Relaxed structures: Na2CdBr4

A uniaxial stress strained Na2CdBr4 along [001]. Positive strain is tensile. Indices refer to the conventional cell of the ordered crystal (Cmmm). The atoms and the rest of the lattice relaxed, so that the only stress is the imposed one.

Na2CdBr4 (Cmmm), relaxed in HSE06 (VASP):
{"group": "Cmmm", "cell": {"a": 8.548, "b": 11.947, "c": 4.128}, "sites": [["Br", "4g", 0.2246, 0.5, 0], ["Br", "4j", 0, 0.2665, 0.5], ["Cd", "2c", 0, 0.5, 0.5], ["Na", "4e", 0.25, 0.25, 0]]}

Na2CdBr4 (Cmmm), relaxed in LDA (GPAW):
{"group": "Cmmm", "cell": {"a": 8.184, "b": 11.49, "c": 3.993}, "sites": [["Br", "4g", 0.232, 0.5, 0], ["Br", "4j", 0, 0.2616, 0.5], ["Cd", "2c", 0, 0.5, 0.5], ["Na", "4e", 0.25, 0.25, 0]]}

Na2CdBr4 (Cmmm), relaxed in rSCAN (VASP):
{"group": "Cmmm", "cell": {"a": 8.402, "b": 11.808, "c": 4.095}, "sites": [["Br", "4g", 0.2297, 0.5, 0], ["Br", "4j", 0, 0.2635, 0.5], ["Cd", "2c", 0, 0.5, 0.5], ["Na", "4e", 0.25, 0.25, 0]]}

Na2CdBr4 (Cmmm), -0.75% uniaxial strain along [001], relaxed in HSE06 (VASP):
{"group": "Cmmm", "cell": {"a": 8.572, "b": 11.97, "c": 4.097}, "sites": [["Br", "4g", 0.2248, 0.5, 0], ["Br", "4j", 0, 0.2664, 0.5], ["Cd", "2c", 0, 0.5, 0.5], ["Na", "4e", 0.25, 0.25, 0]]}

Na2CdBr4 (Cmmm), -0.75% uniaxial strain along [001], relaxed in PBEsol (VASP):
{"group": "Cmmm", "cell": {"a": 8.48, "b": 11.806, "c": 4.038}, "sites": [["Br", "4g", 0.2266, 0.5, 0], ["Br", "4j", 0, 0.2648, 0.5], ["Cd", "2c", 0, 0.5, 0.5], ["Na", "4e", 0.25, 0.25, 0]]}

Na2CdBr4 (Cmmm), -0.75% uniaxial strain along [001], relaxed in r2SCAN (VASP):
{"group": "Cmmm", "cell": {"a": 8.43, "b": 11.83, "c": 4.067}, "sites": [["Br", "4g", 0.2303, 0.5, 0], ["Br", "4j", 0, 0.2634, 0.5], ["Cd", "2c", 0, 0.5, 0.5], ["Na", "4e", 0.25, 0.25, 0]]}

Na2CdBr4 (Cmmm), -0.75% uniaxial strain along [001], relaxed in LDA (GPAW):
{"group": "Cmmm", "cell": {"a": 8.217, "b": 11.503, "c": 3.963}, "sites": [["Br", "4g", 0.2321, 0.5, 0], ["Br", "4j", 0, 0.2616, 0.5], ["Cd", "2c", 0, 0.5, 0.5], ["Na", "4e", 0.25, 0.25, 0]]}

Na2CdBr4 (Cmmm), -0.75% uniaxial strain along [001], relaxed in rSCAN (VASP):
{"group": "Cmmm", "cell": {"a": 8.43, "b": 11.82, "c": 4.065}, "sites": [["Br", "4g", 0.2298, 0.5, 0], ["Br", "4j", 0, 0.2634, 0.5], ["Cd", "2c", 0, 0.5, 0.5], ["Na", "4e", 0.25, 0.25, 0]]}

Na2CdBr4 (Cmmm), -1.5% uniaxial strain along [001], relaxed in HSE06 (VASP):
{"group": "Cmmm", "cell": {"a": 8.594, "b": 11.986, "c": 4.066}, "sites": [["Br", "4g", 0.2251, 0.5, 0], ["Br", "4j", 0, 0.2663, 0.5], ["Cd", "2c", 0, 0.5, 0.5], ["Na", "4e", 0.25, 0.25, 0]]}

Na2CdBr4 (Cmmm), -1.5% uniaxial strain along [001], relaxed in PBEsol (VASP):
{"group": "Cmmm", "cell": {"a": 8.509, "b": 11.82, "c": 4.007}, "sites": [["Br", "4g", 0.2268, 0.5, 0], ["Br", "4j", 0, 0.2648, 0.5], ["Cd", "2c", 0, 0.5, 0.5], ["Na", "4e", 0.25, 0.25, 0]]}

Na2CdBr4 (Cmmm), -1.5% uniaxial strain along [001], relaxed in r2SCAN (VASP):
{"group": "Cmmm", "cell": {"a": 8.455, "b": 11.843, "c": 4.036}, "sites": [["Br", "4g", 0.2305, 0.5, 0], ["Br", "4j", 0, 0.2633, 0.5], ["Cd", "2c", 0, 0.5, 0.5], ["Na", "4e", 0.25, 0.25, 0]]}

Na2CdBr4 (Cmmm), -1.5% uniaxial strain along [001], relaxed in LDA (GPAW):
{"group": "Cmmm", "cell": {"a": 8.25, "b": 11.514, "c": 3.933}, "sites": [["Br", "4g", 0.2321, 0.5, 0], ["Br", "4j", 0, 0.2615, 0.5], ["Cd", "2c", 0, 0.5, 0.5], ["Na", "4e", 0.25, 0.25, 0]]}

Na2CdBr4 (Cmmm), -1.5% uniaxial strain along [001], relaxed in rSCAN (VASP):
{"group": "Cmmm", "cell": {"a": 8.465, "b": 11.833, "c": 4.034}, "sites": [["Br", "4g", 0.2298, 0.5, 0], ["Br", "4j", 0, 0.2633, 0.5], ["Cd", "2c", 0, 0.5, 0.5], ["Na", "4e", 0.25, 0.25, 0]]}

Na2CdBr4 (Cmmm), -2.25% uniaxial strain along [001], relaxed in HSE06 (VASP):
{"group": "Cmmm", "cell": {"a": 8.618, "b": 12.006, "c": 4.035}, "sites": [["Br", "4g", 0.2253, 0.5, 0], ["Br", "4j", 0, 0.2663, 0.5], ["Cd", "2c", 0, 0.5, 0.5], ["Na", "4e", 0.25, 0.25, 0]]}

Na2CdBr4 (Cmmm), -2.25% uniaxial strain along [001], relaxed in PBEsol (VASP):
{"group": "Cmmm", "cell": {"a": 8.538, "b": 11.834, "c": 3.977}, "sites": [["Br", "4g", 0.227, 0.5, 0], ["Br", "4j", 0, 0.2647, 0.5], ["Cd", "2c", 0, 0.5, 0.5], ["Na", "4e", 0.25, 0.25, 0]]}

Na2CdBr4 (Cmmm), -2.25% uniaxial strain along [001], relaxed in r2SCAN (VASP):
{"group": "Cmmm", "cell": {"a": 8.489, "b": 11.862, "c": 4.006}, "sites": [["Br", "4g", 0.2305, 0.5, 0], ["Br", "4j", 0, 0.2633, 0.5], ["Cd", "2c", 0, 0.5, 0.5], ["Na", "4e", 0.25, 0.25, 0]]}

Na2CdBr4 (Cmmm), -2.25% uniaxial strain along [001], relaxed in LDA (GPAW):
{"group": "Cmmm", "cell": {"a": 8.284, "b": 11.524, "c": 3.903}, "sites": [["Br", "4g", 0.2322, 0.5, 0], ["Br", "4j", 0, 0.2614, 0.5], ["Cd", "2c", 0, 0.5, 0.5], ["Na", "4e", 0.25, 0.25, 0]]}

Na2CdBr4 (Cmmm), -2.25% uniaxial strain along [001], relaxed in rSCAN (VASP):
{"group": "Cmmm", "cell": {"a": 8.493, "b": 11.848, "c": 4.003}, "sites": [["Br", "4g", 0.2299, 0.5, 0], ["Br", "4j", 0, 0.2633, 0.5], ["Cd", "2c", 0, 0.5, 0.5], ["Na", "4e", 0.25, 0.25, 0]]}

Na2CdBr4 (Cmmm), -2.25% uniaxial strain along [001], other dimensions held, relaxed in HSE06 (VASP):
{"group": "Cmmm", "cell": {"a": 8.547, "b": 11.947, "c": 4.035}, "sites": [["Br", "4g", 0.227, 0.5, 0], ["Br", "4j", 0, 0.2655, 0.5], ["Cd", "2c", 0, 0.5, 0.5], ["Na", "4e", 0.25, 0.25, 0]]}

Na2CdBr4 (Cmmm), -2.25% uniaxial strain along [001], other dimensions held, relaxed in PBEsol (VASP):
{"group": "Cmmm", "cell": {"a": 8.452, "b": 11.791, "c": 3.977}, "sites": [["Br", "4g", 0.2291, 0.5, 0], ["Br", "4j", 0, 0.264, 0.5], ["Cd", "2c", 0, 0.5, 0.5], ["Na", "4e", 0.25, 0.25, 0]]}

Na2CdBr4 (Cmmm), -2.25% uniaxial strain along [001], other dimensions held, relaxed in r2SCAN (VASP):
{"group": "Cmmm", "cell": {"a": 8.406, "b": 11.814, "c": 4.006}, "sites": [["Br", "4g", 0.2326, 0.5, 0], ["Br", "4j", 0, 0.2625, 0.5], ["Cd", "2c", 0, 0.5, 0.5], ["Na", "4e", 0.25, 0.25, 0]]}

Na2CdBr4 (Cmmm), -2.25% uniaxial strain along [001], other dimensions held, relaxed in LDA (GPAW):
{"group": "Cmmm", "cell": {"a": 8.184, "b": 11.489, "c": 3.903}, "sites": [["Br", "4g", 0.235, 0.5, 0], ["Br", "4j", 0, 0.2608, 0.5], ["Cd", "2c", 0, 0.5, 0.5], ["Na", "4e", 0.25, 0.25, 0]]}

Na2CdBr4 (Cmmm), -2.25% uniaxial strain along [001], other dimensions held, relaxed in rSCAN (VASP):
{"group": "Cmmm", "cell": {"a": 8.403, "b": 11.8, "c": 4.003}, "sites": [["Br", "4g", 0.2323, 0.5, 0], ["Br", "4j", 0, 0.2626, 0.5], ["Cd", "2c", 0, 0.5, 0.5], ["Na", "4e", 0.25, 0.25, 0]]}
